Relaxed point defects in YCd2AsSe2 (P-3m1)

Each is one defect in a periodic cell, named by the atoms that it adds and removes. Nearby atoms may have rearranged, and its site needn't be the most stable one. Unless it was free, the lattice is the bulk crystal's, which may come from another functional.

One Se vacancy (As12Cd24Se23Y12), relaxed in r2SCAN+rVV10:
71
Lattice="0 0 10.7382 12.6253 7.2892 0 -12.6253 7.2892 0" pbc="T T T"
Se -4.188 2.427 1.484
Se 4.188 2.427 1.484
Se -10.529 6.094 1.484
Se -6.333 6.086 1.502
Se -2.091 6.058 1.484
Se 2.091 6.058 1.484
Se 6.333 6.086 1.502
Se 10.529 6.094 1.484
Se -4.208 9.719 1.491
Se 0 9.695 1.502
Se 4.208 9.719 1.491
Cd 0 2.43 2.877
Cd -10.465 6.088 4.128
Cd -2.064 6.116 4.128
Cd 2.064 6.116 4.128
Cd 10.465 6.088 4.128
Cd -8.401 9.664 4.128
Cd -4.208 9.719 4.127
Cd 4.208 9.719 4.127
Cd 8.401 9.664 4.128
Cd -6.355 6.099 4.155
Cd 6.355 6.099 4.155
Cd 0 9.67 4.155
As 0 0.112 5.111
As -2.007 3.588 5.111
As 2.007 3.588 5.111
As -6.301 3.65 5.339
As 6.301 3.65 5.339
As -4.208 7.277 5.339
As 4.208 7.277 5.339
As -2.094 10.941 5.339
As 2.094 10.941 5.339
As -8.441 7.303 5.476
As 0 7.262 5.476
As 8.441 7.303 5.476
Cd -1.963 1.296 6.525
Cd 1.963 1.296 6.525
Cd 0 4.697 6.525
Cd -4.034 4.759 6.467
Cd 4.034 4.759 6.467
Cd 0 12.35 6.467
Cd -6.275 8.518 6.59
Cd -2.135 8.53 6.59
Cd 2.135 8.53 6.59
Cd 6.275 8.518 6.59
Cd -4.216 12.109 6.59
Cd 4.216 12.109 6.59
Se -2.044 1.249 9.221
Se 2.044 1.249 9.221
Se 0 4.79 9.221
Se -4.218 4.865 9.162
Se 4.218 4.865 9.162
Se -6.31 8.513 9.219
Se -2.113 8.502 9.219
Se 2.113 8.502 9.219
Se 6.31 8.513 9.219
Se -4.202 12.142 9.219
Se 0 12.138 9.162
Se 4.202 12.142 9.219
Y -6.32 3.653 10.729
Y -2.19 3.694 10.669
Y 2.19 3.694 10.669
Y 6.32 3.653 10.729
Y -8.427 7.295 10.695
Y -4.22 7.292 10.729
Y 0 7.277 10.695
Y 4.22 7.292 10.729
Y 8.427 7.295 10.695
Y -2.101 10.923 10.729
Y 2.101 10.923 10.729
Y 0 14.48 10.669
